Relaxed structures: P4mm BaTiO3(100) on P-3m1 La2O2S(01-11)

4 cells of BaTiO3(100) on 2 of La2O2S(01-11), with [010] along [2-1-10]; the film is strained by +1.7% and −3.9% in the plane and +0.9% along its normal. The learned potential PET-MAD placed the film on the substrate, for up to three pairs of terminations. DFT then relaxed up to 6 Å on each side of the interface, with the rest of the substrate held and the rest of the film rigid, and the same atoms of each slab alone.

The interface (20 Ba, 24 La, 84 O, 12 S and 20 Ti atoms), relaxed in r2SCAN+rVV10:
160
Lattice="4.0424 0 0 0 15.5305 0 0 0 50.4" pbc="T T F"
O 4.039 3.503 6.828
O 2.018 11.268 6.828
S 4.04 0.064 7.412
La 2.016 2.421 7.362
S 2.019 7.83 7.412
La 4.037 10.186 7.362
La 4.04 5.593 7.778
La 2.019 13.358 7.778
O 2.02 4.558 8.529
O 4.042 12.323 8.529
O 2.019 1.907 9.7
O 4.041 9.672 9.7
La 4.04 0.809 10.431
La 2.018 8.575 10.431
S 4.04 6.313 10.639
S 2.019 14.078 10.639
La 2.02 4.046 10.828
La 4.041 11.811 10.828
O 0 2.962 11.539
O 2.021 10.727 11.539
O 0 0.321 12.819
O 2.021 8.086 12.819
La 0 6.994 13.575
La 2.021 14.759 13.575
S 2.021 4.735 13.742
S 0 12.5 13.742
La 0 2.476 13.908
La 2.021 10.241 13.908
O 2.021 1.384 14.664
O 0 9.149 14.664
O 0 6.508 15.944
O 2.021 14.273 15.944
La 2.021 5.415 16.7
La 0 13.181 16.7
S 0 3.157 16.866
S 2.021 10.922 16.866
La 2.021 0.898 17.033
La 0 8.663 17.033
O 2.021 7.571 17.788
O 0 15.336 17.788
O 2.101 4.944 19.066
O 3.966 12.71 19.066
La 0.072 3.853 19.834
La 1.951 11.619 19.835
S 2.023 1.591 19.999
S 0.001 9.358 19.999
La 2.124 7.088 20.143
La 3.943 14.853 20.144
O 0.138 6.01 20.931
O 1.888 13.774 20.933
O 0.199 3.361 22.155
O 1.828 11.127 22.158
La 2.065 2.285 22.943
La 3.999 10.053 22.944
S 3.732 0.014 23.06
S 2.337 7.78 23.059
La 0.395 5.579 23.31
La 1.634 13.344 23.315
O 2.465 4.429 23.809
O 3.606 12.195 23.815
O 2.879 2.198 25.404
O 3.191 9.964 25.407
O 0.721 4.161 25.633
O 1.31 11.929 25.641
Ti 3.286 0.208 25.683
O 1.028 0.272 25.719
Ti 2.943 4.077 25.66
O 3.003 6.146 25.673
O 0.999 8.034 25.718
Ti 2.782 7.971 25.682
Ti 3.128 11.844 25.668
O 3.067 13.913 25.677
O 3.075 0.328 27.642
Ba 1.015 2.198 27.616
O 2.909 4.119 27.636
Ba 0.897 6.066 27.611
O 3 8.09 27.64
Ba 0.999 9.957 27.615
O 3.182 11.885 27.643
Ba 1.118 13.839 27.616
O 0.98 0.273 29.643
Ti 3.163 0.25 29.641
O 3.036 2.222 29.65
O 3.057 6.1 29.627
O 1.074 8.034 29.642
Ti 2.918 8.013 29.641
O 1.125 11.91 29.643
O 3.071 13.867 29.627
O 1.046 4.15 29.658
Ti 2.9 4.128 29.652
O 3.094 9.981 29.652
Ti 2.972 11.888 29.651
O 3.034 0.287 31.647
Ba 1.014 2.188 31.647
O 3.034 4.17 31.647
Ba 1.014 6.071 31.647
O 3.034 8.053 31.647
Ba 1.014 9.954 31.647
O 3.034 11.935 31.647
Ba 1.014 13.836 31.647
Ti 3.035 0.211 33.654
O 1.013 0.284 33.655
O 3.034 2.248 33.653
Ti 3.035 4.093 33.654
O 1.013 4.167 33.655
O 3.034 6.131 33.653
O 1.013 8.05 33.655
Ti 3.035 7.976 33.654
O 3.034 10.014 33.653
O 1.013 11.932 33.655
Ti 3.035 11.858 33.654
O 3.034 13.896 33.653
O 3.034 0.287 35.66
Ba 1.014 2.188 35.66
O 3.034 4.17 35.66
Ba 1.014 6.071 35.66
O 3.034 8.053 35.66
Ba 1.014 9.954 35.66
O 3.034 11.935 35.66
Ba 1.014 13.836 35.66
Ti 3.035 0.211 37.667
O 1.013 0.284 37.667
O 3.034 2.248 37.666
Ti 3.035 4.093 37.667
O 1.013 4.167 37.667
O 3.034 6.131 37.666
O 1.013 8.05 37.667
Ti 3.035 7.976 37.667
O 3.034 10.014 37.666
O 1.013 11.932 37.667
Ti 3.035 11.858 37.667
O 3.034 13.896 37.666
Ba 1.026 2.199 39.644
Ba 1.026 6.082 39.644
Ba 1.026 9.964 39.644
Ba 1.026 13.847 39.644
O 3.027 0.281 39.652
O 3.027 4.164 39.652
O 3.027 8.046 39.652
O 3.027 11.929 39.652
O 0.966 0.271 41.713
Ti 3.102 0.265 41.714
O 3 2.216 41.688
Ti 3.102 4.148 41.714
O 0.966 4.154 41.713
O 3 6.098 41.688
O 0.966 8.036 41.713
Ti 3.102 8.03 41.714
O 3 9.981 41.688
O 0.966 11.919 41.713
Ti 3.102 11.913 41.714
O 3 13.864 41.688
O 3.014 0.275 43.622
Ba 1.045 2.209 43.592
O 3.014 4.157 43.622
Ba 1.045 6.092 43.592
O 3.014 8.04 43.622
Ba 1.045 9.975 43.592
O 3.014 11.923 43.622
Ba 1.045 13.857 43.592

The strained slab of P4mm BaTiO3(100) alone (20 Ba, 60 O and 20 Ti atoms), relaxed in r2SCAN+rVV10:
100
Lattice="4.0424 0 0 0 15.5305 0 0 0 32" pbc="T T F"
O 1.163 0.289 7.047
O 3.139 2.234 6.997
O 1.163 4.172 7.047
O 3.139 6.116 6.997
O 1.163 8.055 7.047
O 3.139 9.999 6.997
O 1.163 11.937 7.047
O 3.139 13.882 6.997
Ti 2.94 0.281 7.139
Ti 2.94 4.163 7.139
Ti 2.94 8.046 7.139
Ti 2.94 11.929 7.139
O 3.068 0.289 9.027
Ba 0.992 2.226 8.951
O 3.068 4.171 9.027
Ba 0.992 6.108 8.951
O 3.068 8.054 9.027
Ba 0.992 9.991 8.951
O 3.068 11.937 9.027
Ba 0.992 13.873 8.951
O 1.105 0.285 11.038
O 3.1 2.233 11.039
O 1.105 4.168 11.037
O 3.1 6.115 11.039
O 1.105 8.05 11.038
O 3.1 9.998 11.039
O 1.105 11.933 11.038
O 3.1 13.88 11.039
Ti 2.939 0.274 11.051
Ti 2.939 4.157 11.051
Ti 2.939 8.039 11.051
Ti 2.939 11.922 11.051
O 3.034 0.304 13.04
Ba 1.014 2.205 13.04
O 3.034 4.187 13.04
Ba 1.014 6.088 13.04
O 3.034 8.07 13.04
Ba 1.014 9.971 13.04
O 3.034 11.952 13.04
Ba 1.014 13.853 13.04
Ti 3.035 0.228 15.047
O 1.012 0.301 15.047
O 3.034 2.265 15.045
Ti 3.035 4.11 15.047
O 1.012 4.184 15.047
O 3.034 6.148 15.045
Ti 3.035 7.993 15.047
O 1.012 8.067 15.047
O 3.034 10.031 15.045
O 1.012 11.949 15.047
Ti 3.035 11.876 15.047
O 3.034 13.913 15.045
O 3.034 0.304 17.052
Ba 1.014 2.205 17.053
O 3.034 4.187 17.052
Ba 1.014 6.088 17.053
O 3.034 8.07 17.052
Ba 1.014 9.971 17.053
O 3.034 11.952 17.052
Ba 1.014 13.853 17.053
Ti 3.035 0.228 19.06
O 1.012 0.301 19.06
O 3.034 2.265 19.058
Ti 3.035 4.11 19.06
O 1.012 4.184 19.06
O 3.034 6.148 19.058
Ti 3.035 7.993 19.06
O 1.012 8.067 19.06
O 3.034 10.031 19.058
O 1.012 11.949 19.06
Ti 3.035 11.876 19.06
O 3.034 13.913 19.058
O 3.027 0.298 21.044
Ba 1.026 2.216 21.036
O 3.027 4.181 21.044
Ba 1.026 6.099 21.036
O 3.027 8.063 21.044
Ba 1.026 9.981 21.036
O 3.027 11.946 21.044
Ba 1.026 13.864 21.036
O 0.966 0.288 23.105
Ti 3.102 0.282 23.107
O 3 2.233 23.081
O 0.966 4.171 23.105
Ti 3.102 4.165 23.107
O 3 6.115 23.081
Ti 3.102 8.047 23.107
O 0.966 8.053 23.105
O 3 9.998 23.081
O 0.966 11.936 23.105
Ti 3.102 11.93 23.107
O 3 13.881 23.081
O 3.014 0.292 25.015
Ba 1.045 2.226 24.985
O 3.014 4.175 25.015
Ba 1.045 6.109 24.985
O 3.014 8.057 25.015
Ba 1.045 9.992 24.985
O 3.014 11.94 25.015
Ba 1.045 13.874 24.985

The interface (20 Ba, 24 La, 84 O, 12 S and 20 Ti atoms), relaxed in r2SCAN+rVV10:
160
Lattice="4.0424 0 0 0 15.5305 0 0 0 51.2" pbc="T T F"
O 4.039 3.503 6.846
O 2.018 11.268 6.846
S 4.04 0.064 7.43
La 2.016 2.421 7.38
S 2.019 7.83 7.43
La 4.037 10.186 7.38
La 4.04 5.593 7.796
La 2.019 13.358 7.796
O 2.02 4.558 8.547
O 4.042 12.323 8.547
O 2.019 1.907 9.718
O 4.041 9.672 9.718
La 4.04 0.809 10.449
La 2.018 8.575 10.449
S 4.04 6.313 10.657
S 2.019 14.078 10.657
La 2.02 4.046 10.846
La 4.041 11.811 10.846
O 0 2.962 11.557
O 2.021 10.727 11.557
O 0 0.321 12.837
O 2.021 8.086 12.837
La 0 6.994 13.593
La 2.021 14.759 13.593
S 2.021 4.735 13.76
S 0 12.5 13.76
La 0 2.476 13.926
La 2.021 10.241 13.926
O 2.021 1.384 14.681
O 0 9.149 14.681
O 0 6.508 15.962
O 2.021 14.273 15.962
La 2.021 5.415 16.718
La 0 13.181 16.718
S 0 3.157 16.884
S 2.021 10.922 16.884
La 2.021 0.898 17.051
La 0 8.663 17.051
O 2.021 7.571 17.806
O 0 15.336 17.806
O 2.05 4.941 19.096
O 4.009 12.702 19.088
La 0.026 3.854 19.841
La 1.992 11.598 19.828
S 2.021 1.58 20.009
S 4.037 9.345 20.02
La 2.058 7.073 20.215
La 3.999 14.841 20.195
O 0.054 5.989 20.969
O 1.962 13.75 20.951
O 0.072 3.294 22.15
O 1.939 11.068 22.148
La 2.027 2.26 22.87
La 4.034 10.027 22.911
S 3.96 0.018 23.175
S 2.091 7.794 23.173
La 1.828 13.235 23.289
La 0.188 5.474 23.367
O 2.175 4.367 23.808
O 3.876 12.137 23.805
O 0.73 5.868 26.204
Ba 2.929 0.066 26.314
O 0.902 2 26.289
Ba 2.766 7.817 26.308
O 0.833 9.776 26.259
O 1.009 13.653 26.276
Ba 2.778 3.934 26.392
Ba 2.928 11.694 26.375
O 0.913 0.058 28.241
Ti 0.787 1.983 28.209
O 2.941 1.978 28.237
O 0.87 3.949 28.246
Ti 0.718 5.88 28.205
O 2.88 5.889 28.211
O 0.868 7.816 28.212
Ti 0.773 9.752 28.195
O 2.917 9.752 28.221
O 0.899 11.7 28.243
Ti 0.838 13.647 28.197
O 2.984 13.65 28.213
O 0.83 5.894 30.237
Ba 2.877 0.04 30.273
O 0.865 2.01 30.265
Ba 2.852 3.922 30.272
Ba 2.845 7.816 30.266
O 0.854 9.762 30.255
Ba 2.872 11.693 30.271
O 0.888 13.653 30.259
O 0.849 0.091 32.246
Ti 0.851 1.936 32.247
O 2.87 2.01 32.248
O 0.849 3.974 32.246
Ti 0.851 5.819 32.247
O 2.87 5.893 32.248
O 0.849 7.857 32.246
Ti 0.851 9.702 32.247
O 2.87 9.775 32.248
O 0.849 11.739 32.246
Ti 0.851 13.584 32.247
O 2.87 13.658 32.248
Ba 2.872 0.031 34.253
O 0.85 2.013 34.253
Ba 2.872 3.914 34.253
O 0.85 5.896 34.253
Ba 2.872 7.796 34.253
O 0.85 9.778 34.253
Ba 2.872 11.679 34.253
O 0.85 13.661 34.253
O 0.849 0.091 36.259
Ti 0.851 1.936 36.26
O 2.87 2.01 36.26
O 0.849 3.974 36.259
Ti 0.851 5.819 36.26
O 2.87 5.893 36.26
O 0.849 7.857 36.259
Ti 0.851 9.702 36.26
O 2.87 9.775 36.26
O 0.849 11.739 36.259
Ti 0.851 13.584 36.26
O 2.87 13.658 36.26
Ba 2.872 0.031 38.266
O 0.85 2.013 38.266
Ba 2.872 3.914 38.266
O 0.85 5.896 38.266
Ba 2.872 7.796 38.266
O 0.85 9.778 38.266
Ba 2.872 11.679 38.266
O 0.85 13.661 38.266
O 0.917 0.063 40.266
Ti 0.754 1.976 40.251
O 2.966 1.996 40.268
O 0.917 3.946 40.266
Ti 0.754 5.859 40.251
O 2.966 5.879 40.268
O 0.917 7.828 40.266
Ti 0.754 9.742 40.251
O 2.966 9.762 40.268
O 0.917 11.711 40.266
Ti 0.754 13.624 40.251
O 2.966 13.644 40.268
Ba 2.845 0.051 42.345
O 0.883 1.999 42.274
Ba 2.845 3.933 42.345
O 0.883 5.882 42.274
Ba 2.845 7.816 42.345
O 0.883 9.764 42.274
Ba 2.845 11.698 42.345
O 0.883 13.647 42.274
Ti 0.752 1.983 44.166
Ti 0.752 5.866 44.166
Ti 0.752 9.748 44.166
Ti 0.752 13.631 44.166
O 0.954 0.068 44.321
O 3.023 2.004 44.264
O 0.954 3.951 44.321
O 3.023 5.887 44.264
O 0.954 7.833 44.321
O 3.023 9.769 44.264
O 0.954 11.716 44.321
O 3.023 13.652 44.264

The strained slab of P4mm BaTiO3(100) alone (20 Ba, 60 O and 20 Ti atoms), relaxed in r2SCAN+rVV10:
100
Lattice="4.0424 0 0 0 15.5305 0 0 0 32" pbc="T T F"
Ba 2.845 0.14 7.013
O 0.877 2.085 6.981
Ba 2.845 4.022 7.013
O 0.877 5.968 6.981
Ba 2.847 7.905 7.014
O 0.876 9.851 6.981
Ba 2.848 11.787 7.014
O 0.876 13.733 6.981
O 0.895 0.143 8.919
Ti 0.786 2.078 8.892
O 2.929 2.082 8.898
O 0.896 4.026 8.919
Ti 0.786 5.961 8.891
O 2.929 5.965 8.898
O 0.895 7.909 8.919
Ti 0.789 9.843 8.892
O 2.927 9.848 8.898
O 0.894 11.791 8.919
Ti 0.788 13.726 8.891
O 2.928 13.73 8.897
Ba 2.866 0.13 10.966
O 0.863 2.092 10.95
Ba 2.866 4.013 10.966
O 0.863 5.974 10.951
Ba 2.866 7.895 10.966
O 0.863 9.857 10.95
Ba 2.866 11.778 10.965
O 0.863 13.74 10.951
O 0.855 0.177 12.94
Ti 0.856 2.022 12.941
O 2.876 2.096 12.942
O 0.855 4.06 12.94
Ti 0.856 5.904 12.941
O 2.876 5.978 12.942
O 0.855 7.942 12.94
Ti 0.856 9.787 12.941
O 2.876 9.861 12.942
O 0.855 11.825 12.94
Ti 0.856 13.67 12.941
O 2.876 13.744 12.942
Ba 2.877 0.117 14.947
O 0.855 2.099 14.947
Ba 2.877 4 14.947
O 0.855 5.981 14.947
Ba 2.877 7.882 14.947
O 0.855 9.864 14.947
Ba 2.877 11.765 14.947
O 0.855 13.747 14.947
O 0.855 0.177 16.953
Ti 0.856 2.022 16.954
O 2.876 2.096 16.954
O 0.855 4.06 16.953
Ti 0.856 5.904 16.954
O 2.876 5.978 16.954
O 0.855 7.942 16.953
Ti 0.856 9.787 16.954
O 2.876 9.861 16.954
O 0.855 11.825 16.953
Ti 0.856 13.67 16.954
O 2.876 13.744 16.954
Ba 2.877 0.117 18.96
O 0.855 2.099 18.96
Ba 2.877 4 18.96
O 0.855 5.981 18.96
Ba 2.877 7.882 18.96
O 0.855 9.864 18.96
Ba 2.877 11.765 18.96
O 0.855 13.747 18.96
Ti 0.759 2.062 20.945
Ti 0.759 5.945 20.945
Ti 0.759 9.828 20.945
Ti 0.759 13.71 20.945
O 0.922 0.149 20.96
O 2.971 2.082 20.962
O 0.922 4.031 20.96
O 2.971 5.965 20.962
O 0.922 7.914 20.96
O 2.971 9.847 20.962
O 0.922 11.797 20.96
O 2.971 13.73 20.962
Ba 2.851 0.136 23.04
O 0.888 2.085 22.968
Ba 2.851 4.019 23.04
O 0.888 5.967 22.968
Ba 2.851 7.901 23.04
O 0.888 9.85 22.968
Ba 2.851 11.784 23.04
O 0.888 13.733 22.968
Ti 0.757 2.069 24.86
Ti 0.757 5.952 24.86
Ti 0.757 9.834 24.86
Ti 0.757 13.717 24.86
O 0.96 0.154 25.015
O 3.028 2.09 24.958
O 0.96 4.037 25.015
O 3.028 5.973 24.958
O 0.96 7.919 25.015
O 3.028 9.855 24.958
O 0.96 11.802 25.015
O 3.028 13.738 24.958
